Relaxed point defects in Mg5Te4Se (P3m1)

Each is one defect in a periodic cell, named by the atoms that it adds and removes. Nearby atoms may have rearranged, and its site needn't be the most stable one. Unless it was free, the lattice is the bulk crystal's, which may come from another functional.

Al in place of one Mg atom (AlMg39Se8Te32, charge -1), relaxed in r2SCAN+rVV10:
80
Lattice="8.9805 0 0 4.4902 7.7773 0 0 0 36.4915" pbc="T T T"
Mg 6.778 3.938 0.043
Mg 4.519 0.034 0.063
Mg 11.247 3.935 0.065
Se 4.534 2.645 0.569
Se 6.75 6.538 0.643
Se 11.286 6.545 0.62
Se 9.013 2.62 0.651
Mg 4.522 2.641 3.134
Mg 8.992 2.57 3.245
Mg 6.69 6.557 3.233
Mg 11.316 6.567 3.204
Te 4.514 0.049 4.04
Te 2.276 3.936 4.037
Te 6.737 3.932 4.095
Te 8.994 0.041 4.349
Mg 11.297 4.035 6.849
Mg 4.565 0.104 6.857
Mg 6.772 4.015 6.902
Mg 9.055 0.152 7.388
Se 9.054 2.866 7.411
Se 6.907 6.562 7.474
Se 11.209 6.561 7.523
Se 4.535 2.701 7.56
Mg 9.055 2.897 9.975
Mg 6.902 6.565 10.048
Mg 4.504 2.684 10.15
Mg 11.244 6.582 10.108
Te 9.083 0.206 10.36
Te 6.763 3.998 11.074
Te 4.56 0.104 11.217
Te 11.272 4.028 11.188
Al 4.222 7.051 13.488
Mg 6.819 3.787 13.922
Mg 4.382 0.008 14.037
Mg 11.009 3.748 13.994
Te 8.903 2.075 14.677
Te 4.433 2.651 14.9
Te 6.671 6.393 14.89
Te 10.886 6.274 15.119
Mg 8.966 2.368 17.46
Mg 6.778 6.362 17.635
Mg 4.469 2.566 17.667
Mg 11.083 6.352 17.829
Te 6.793 3.747 18.594
Te 4.465 7.595 18.62
Te 2.149 3.711 18.679
Te 4.403 0.004 18.756
Mg 2.24 3.855 21.432
Mg 6.801 3.856 21.367
Mg 4.531 7.738 21.373
Mg 4.496 0.031 21.5
Te 9.003 2.537 22.436
Te 4.532 2.642 22.432
Te 6.764 6.44 22.425
Te 11.253 6.471 22.405
Mg 4.497 2.605 25.203
Mg 8.98 2.571 25.209
Mg 6.733 6.462 25.199
Mg 11.23 6.475 25.181
Te 6.741 3.875 26.209
Te 11.218 3.884 26.188
Te 4.488 7.756 26.201
Te 8.978 7.775 26.169
Mg 0.02 0.018 28.988
Mg 4.513 0.032 28.962
Mg 2.273 3.916 28.976
Mg 6.754 3.908 28.993
Te 9.012 2.62 29.945
Te 6.768 6.51 29.945
Te 4.511 2.619 29.971
Te 11.242 6.51 29.954
Mg 8.987 2.609 32.745
Mg 6.749 6.485 32.746
Mg 4.488 2.597 32.78
Mg 11.218 6.484 32.757
Te 8.982 0.005 33.671
Te 6.741 3.896 33.711
Te 11.216 3.897 33.729
Te 8.978 7.775 33.729
Mg 0.035 0.048 36.475

Al in place of one Mg atom (AlMg39Se8Te32, atomic moments summing to 0.4 μB), loosely relaxed in r2SCAN+rVV10:
80
Lattice="8.9805 0 0 4.4902 7.7773 0 0 0 36.4915" pbc="T T T"
Mg 4.502 0.007 -0.001
Mg 2.255 3.899 -0.003
Se 4.508 2.607 0.614
Se 8.995 2.597 0.644
Se 6.741 6.499 0.645
Se 11.254 6.501 0.646
Mg 4.487 2.589 3.174
Mg 8.977 2.589 3.21
Mg 6.729 6.482 3.211
Mg 11.226 6.48 3.213
Te 4.484 0.001 4.148
Te 2.243 3.88 4.152
Te 6.727 3.884 4.163
Te 13.465 7.775 4.287
Mg 4.496 0.017 6.949
Mg 11.225 3.905 6.95
Mg 6.759 3.911 6.953
Al 13.458 7.759 7.039
Se 9.019 2.543 7.542
Se 11.204 6.493 7.542
Se 6.736 6.55 7.543
Se 4.514 2.626 7.57
Mg 4.488 2.596 10.128
Mg 8.979 2.56 10.119
Mg 6.713 6.503 10.116
Mg 11.208 6.478 10.109
Te 6.74 3.896 11.082
Te 11.209 3.881 11.094
Te 8.964 7.776 11.099
Te 13.442 7.759 11.132
Mg 0.016 0.024 13.92
Mg 4.505 0.014 13.891
Mg 2.259 3.907 13.889
Mg 6.75 3.911 13.883
Te 4.511 2.613 14.854
Te 8.994 2.625 14.87
Te 6.757 6.499 14.873
Te 11.241 6.499 14.867
Mg 4.476 2.578 17.649
Mg 8.966 2.582 17.663
Mg 6.723 6.466 17.664
Mg 11.207 6.464 17.659
Te 6.714 3.871 18.629
Te 11.211 3.87 18.63
Te 8.963 7.764 18.631
Te 13.45 7.76 18.625
Mg 0.01 0.013 21.417
Mg 4.502 0.017 21.424
Mg 2.258 3.903 21.423
Mg 6.745 3.902 21.421
Te 4.505 2.612 22.397
Te 8.995 2.609 22.388
Te 6.75 6.498 22.389
Te 11.24 6.5 22.393
Mg 4.475 2.58 25.187
Mg 8.965 2.579 25.179
Mg 6.719 6.468 25.18
Mg 11.211 6.469 25.184
Te 6.718 3.874 26.152
Te 11.206 3.874 26.153
Te 8.961 7.761 26.153
Te 13.452 7.763 26.153
Mg 0.011 0.012 28.944
Mg 4.5 0.012 28.945
Mg 2.257 3.9 28.945
Mg 6.745 3.9 28.945
Te 4.504 2.606 29.92
Te 8.994 2.607 29.915
Te 6.749 6.495 29.915
Te 11.239 6.495 29.916
Mg 4.476 2.579 32.718
Mg 8.969 2.583 32.708
Mg 6.727 6.468 32.708
Mg 11.21 6.468 32.709
Te 6.722 3.875 33.679
Te 11.207 3.876 33.687
Te 8.965 7.759 33.688
Te 13.456 7.763 33.667
Mg 0.011 0.009 36.463
Mg 6.747 3.899 36.48

Al in place of one Mg atom (AlMg89Se18Te72, charge +1), relaxed in r2SCAN+rVV10:
180
Lattice="13.4707 0 0 6.7354 11.666 0 0 0 36.4915" pbc="T T T"
Mg 6.74 3.893 0.023
Mg 4.5 7.772 0.022
Mg 8.98 7.772 0.022
Mg 13.475 7.777 0.029
Mg 11.232 11.663 0.029
Mg 15.719 11.663 0.028
Mg 13.476 0.016 0.05
Mg 11.247 3.877 0.052
Mg 15.705 3.877 0.055
Se 4.487 2.6 0.615
Se 8.998 2.601 0.613
Se 13.477 2.591 0.648
Se 6.741 6.481 0.631
Se 11.229 6.467 0.613
Se 15.724 6.467 0.615
Se 8.974 10.373 0.613
Se 13.477 10.369 0.635
Se 17.981 10.374 0.612
Mg 4.488 2.585 3.195
Mg 8.977 2.586 3.192
Mg 13.467 2.585 3.227
Mg 6.731 6.473 3.202
Mg 11.22 6.473 3.193
Mg 15.713 6.475 3.194
Mg 8.976 10.361 3.193
Mg 13.467 10.361 3.205
Mg 17.958 10.362 3.192
Te 2.247 3.884 4.157
Te 6.732 3.879 4.153
Te 11.217 3.884 4.158
Te 8.978 7.77 4.152
Te 13.465 7.765 4.151
Te 17.956 7.772 4.153
Te 6.732 11.653 4.157
Te 11.218 11.659 4.151
Te 15.714 11.659 4.15
Mg 0.005 0.001 6.972
Mg 4.495 0.002 6.965
Mg 8.986 0.002 6.965
Mg 2.252 3.891 6.972
Mg 6.741 3.891 6.967
Mg 11.23 3.891 6.972
Mg 4.496 7.78 6.967
Mg 8.986 7.78 6.966
Mg 13.476 7.779 6.965
Se 4.497 2.595 7.586
Se 8.987 2.595 7.586
Se 13.478 2.595 7.585
Se 6.742 6.484 7.585
Se 11.232 6.485 7.586
Se 15.722 6.485 7.586
Se 8.988 10.373 7.586
Se 13.478 10.373 7.584
Se 17.967 10.373 7.587
Mg 4.482 2.582 10.157
Mg 8.972 2.582 10.158
Mg 13.462 2.582 10.157
Mg 6.727 6.471 10.156
Mg 11.217 6.471 10.157
Mg 15.707 6.471 10.157
Mg 8.972 10.359 10.157
Mg 13.462 10.359 10.156
Mg 17.952 10.359 10.158
Te 6.726 3.878 11.133
Te 11.216 3.878 11.132
Te 15.707 3.878 11.132
Te 8.971 7.766 11.133
Te 13.461 7.767 11.133
Te 17.952 7.766 11.133
Te 11.217 11.655 11.133
Te 15.706 11.655 11.133
Te 20.197 11.655 11.132
Mg 0.009 0.007 13.935
Mg 4.499 0.007 13.935
Mg 8.989 0.007 13.935
Mg 2.254 3.896 13.935
Mg 6.744 3.896 13.935
Mg 11.234 3.896 13.935
Mg 4.5 7.784 13.935
Mg 8.989 7.784 13.935
Mg 13.48 7.785 13.935
Te 4.5 2.6 14.903
Te 8.99 2.6 14.903
Te 13.48 2.6 14.902
Te 6.745 6.488 14.904
Te 11.235 6.489 14.903
Te 15.726 6.489 14.903
Te 8.99 10.377 14.903
Te 13.48 10.377 14.904
Te 17.971 10.377 14.903
Mg 4.483 2.582 17.697
Mg 8.971 2.582 17.696
Mg 13.462 2.582 17.695
Mg 6.727 6.471 17.698
Mg 11.217 6.472 17.696
Mg 15.707 6.472 17.696
Mg 8.973 10.359 17.697
Mg 13.462 10.36 17.698
Mg 17.951 10.359 17.696
Te 6.727 3.879 18.671
Te 11.217 3.879 18.667
Te 15.707 3.879 18.667
Te 8.972 7.767 18.671
Te 13.462 7.768 18.671
Te 17.952 7.767 18.672
Te 11.217 11.656 18.671
Te 15.707 11.656 18.671
Te 20.197 11.655 18.667
Mg 0.008 0.001 21.451
Mg 4.497 0.006 21.456
Mg 8.991 0.007 21.456
Mg 2.257 3.895 21.45
Mg 6.743 3.893 21.456
Mg 11.231 3.896 21.451
Mg 4.497 7.781 21.457
Mg 8.989 7.782 21.456
Mg 13.479 7.78 21.456
Te 4.496 2.598 22.437
Te 8.99 2.6 22.436
Te 13.48 2.598 22.426
Te 6.744 6.486 22.429
Te 11.233 6.484 22.437
Te 15.723 6.483 22.438
Te 8.987 10.375 22.436
Te 13.479 10.375 22.426
Te 17.971 10.375 22.436
Mg 4.475 2.582 25.216
Mg 8.978 2.582 25.215
Mg 13.462 2.579 25.201
Mg 6.726 6.468 25.206
Mg 11.219 6.461 25.216
Mg 15.705 6.461 25.216
Mg 8.967 10.361 25.215
Mg 13.462 10.357 25.202
Mg 17.956 10.361 25.215
Te 13.461 0.002 26.223
Te 6.727 3.876 26.186
Te 11.231 3.866 26.223
Te 15.693 3.867 26.225
Te 8.972 7.763 26.185
Te 13.462 7.765 26.184
Te 17.952 7.764 26.186
Te 11.217 11.653 26.183
Te 15.706 11.654 26.183
Mg 2.274 3.899 28.999
Mg 6.744 3.893 28.96
Mg 11.212 3.899 28.996
Mg 4.503 7.772 28.96
Mg 8.986 7.772 28.959
Mg 13.48 7.783 28.958
Mg 6.745 11.636 28.996
Mg 11.241 11.662 28.956
Mg 15.718 11.661 28.956
Te 4.505 2.586 29.948
Te 8.985 2.586 29.946
Te 6.745 6.481 29.941
Te 11.238 6.486 29.948
Te 15.723 6.486 29.949
Te 8.999 10.365 29.946
Te 13.48 10.369 29.95
Te 17.962 10.366 29.946
Te 13.477 2.587 30.107
Mg 4.5 2.546 32.72
Mg 8.957 2.546 32.716
Mg 6.726 6.463 32.721
Mg 11.234 6.489 32.719
Mg 15.689 6.49 32.721
Mg 9.005 10.354 32.717
Mg 13.462 10.352 32.732
Mg 17.92 10.353 32.717
Al 13.466 2.577 32.758
Te 13.462 0.1 33.659
Te 11.319 3.812 33.661
Te 15.611 3.812 33.664
Te 6.729 3.873 33.705
Te 4.482 7.757 33.704
Te 8.971 7.76 33.702
Te 13.461 7.763 33.717
Te 11.22 11.646 33.716
Te 15.705 11.648 33.715

Al in place of one Mg atom (AlMg39Se8Te32, atomic moments summing to 0.4 μB), relaxed in HSE06:
80
Lattice="8.9805 0 0 4.4902 7.7773 0 0 0 36.4915" pbc="T T T"
Se 4.524 2.566 0.637
Se 9.016 2.604 0.6
Se 6.743 6.474 0.599
Se 11.25 6.494 0.622
Mg 4.488 2.551 3.193
Mg 8.978 2.569 3.161
Mg 6.72 6.45 3.163
Mg 11.218 6.463 3.182
Te 2.238 3.861 4.146
Te 6.73 3.858 4.148
Te 4.483 7.754 4.148
Te 8.96 7.734 4.159
Mg 0.023 0.005 6.935
Mg 4.51 0.002 6.941
Mg 2.267 3.894 6.932
Mg 6.759 3.893 6.934
Se 4.516 2.601 7.576
Se 9.008 2.601 7.578
Se 6.759 6.488 7.582
Se 11.253 6.49 7.578
Mg 4.485 2.58 10.137
Mg 8.978 2.579 10.138
Mg 6.731 6.465 10.142
Mg 11.222 6.467 10.139
Te 2.238 3.874 11.115
Te 6.728 3.87 11.114
Te 4.483 7.762 11.114
Te 8.973 7.763 11.113
Mg 0.017 0.029 13.908
Mg 4.506 0.03 13.91
Mg 6.751 3.917 13.908
Mg 11.241 3.919 13.91
Te 4.508 2.625 14.868
Te 8.998 2.624 14.866
Te 6.754 6.512 14.867
Te 11.244 6.514 14.868
Mg 4.478 2.586 17.667
Mg 8.968 2.583 17.664
Mg 6.722 6.472 17.666
Mg 11.214 6.473 17.667
Te 6.721 3.878 18.629
Te 11.209 3.878 18.627
Te 8.965 7.767 18.623
Te 13.456 7.767 18.63
Mg 0.024 0.021 21.432
Mg 4.513 0.021 21.423
Mg 2.265 3.907 21.428
Mg 6.763 3.905 21.431
Te 4.515 2.614 22.386
Te 9.008 2.613 22.401
Te 6.764 6.502 22.386
Te 11.25 6.503 22.385
Mg 4.484 2.572 25.185
Mg 8.978 2.572 25.207
Mg 6.738 6.462 25.183
Mg 11.218 6.457 25.184
Te 6.724 3.868 26.142
Te 4.484 7.744 26.135
Te 2.24 3.866 26.155
Te 8.975 7.756 26.152
Mg 6.754 3.878 28.94
Mg 4.511 7.749 28.93
Mg 2.257 3.872 28.954
Mg 9.004 7.77 28.952
Te 4.512 2.587 29.918
Te 8.994 2.563 29.91
Te 6.76 6.47 29.915
Te 11.249 6.468 29.918
Mg 4.501 2.526 32.71
Al 9.032 2.66 32.71
Mg 6.701 6.442 32.711
Mg 11.236 6.473 32.711
Te 8.96 0.08 33.637
Te 6.736 3.815 33.665
Te 2.327 3.89 33.697
Te 8.961 7.711 33.682
Mg 0.011 0.004 36.447
Mg 2.304 3.897 36.483
Mg 6.74 3.873 36.464
Mg 8.993 7.76 36.477

Al in place of one Mg atom (AlMg39Se8Te32, charge -1), relaxed in HSE06:
80
Lattice="8.9805 0 0 4.4902 7.7773 0 0 0 36.4915" pbc="T T T"
Se 4.554 2.587 0.59
Se 9.05 2.59 0.602
Se 6.791 6.471 0.572
Se 11.291 6.492 0.609
Mg 9.014 2.55 3.126
Mg 4.524 2.561 3.119
Mg 6.763 6.434 3.103
Mg 11.254 6.454 3.138
Te 8.996 7.743 4.143
Te 6.766 3.848 4.152
Te 2.273 3.853 4.151
Te 4.526 7.732 4.155
Mg 0.051 0.003 6.911
Mg 4.535 0.005 6.9
Mg 2.294 3.895 6.907
Mg 6.783 3.894 6.907
Se 4.541 2.6 7.607
Se 9.032 2.602 7.607
Se 6.788 6.489 7.61
Se 11.274 6.493 7.606
Mg 4.497 2.585 10.155
Mg 8.989 2.587 10.154
Mg 6.745 6.475 10.157
Mg 11.23 6.475 10.154
Te 2.249 3.882 11.156
Te 6.738 3.88 11.155
Te 4.493 7.769 11.152
Te 8.984 7.77 11.16
Mg 4.504 0.033 13.947
Mg 8.998 0.033 13.939
Mg 6.752 3.921 13.942
Mg 11.239 3.921 13.943
Te 4.507 2.63 14.909
Te 8.998 2.626 14.914
Te 6.751 6.515 14.914
Te 11.245 6.517 14.906
Mg 4.461 2.603 17.713
Mg 8.945 2.598 17.719
Mg 6.696 6.485 17.718
Mg 11.195 6.485 17.708
Te 4.454 0.004 18.653
Te 8.938 0.003 18.674
Te 6.698 3.893 18.679
Te 11.189 3.893 18.665
Mg 4.451 0.046 21.467
Mg 8.929 0.044 21.497
Mg 6.694 3.933 21.504
Mg 11.185 3.94 21.485
Te 4.445 2.634 22.415
Te 8.947 2.64 22.418
Te 6.7 6.537 22.407
Te 11.173 6.532 22.431
Mg 4.385 2.609 25.244
Mg 6.651 6.52 25.235
Mg 8.891 2.605 25.253
Mg 11.087 6.51 25.267
Te 8.869 -0.001 26.13
Te 6.634 3.916 26.101
Te 4.369 0.038 26.23
Te 11.125 3.91 26.167
Mg 6.64 3.903 28.945
Mg 8.877 0.034 28.968
Mg 11.085 3.871 29.006
Mg 4.342 0.053 29.107
Te 8.85 2.593 29.931
Te 11.12 6.499 29.898
Te 4.403 2.665 29.982
Te 6.598 6.47 29.955
Al 1.727 1.626 31.945
Mg 11.188 6.501 32.723
Mg 4.604 2.716 32.848
Mg 6.622 6.279 32.845
Te 4.405 0.015 33.624
Te 8.927 0.094 33.582
Te 7.036 3.667 33.558
Te 11.213 3.903 33.647
Mg 0.06 0.012 36.334
Mg 6.791 3.873 36.251
Mg 2.303 3.886 36.384
Mg 9.042 7.768 36.378
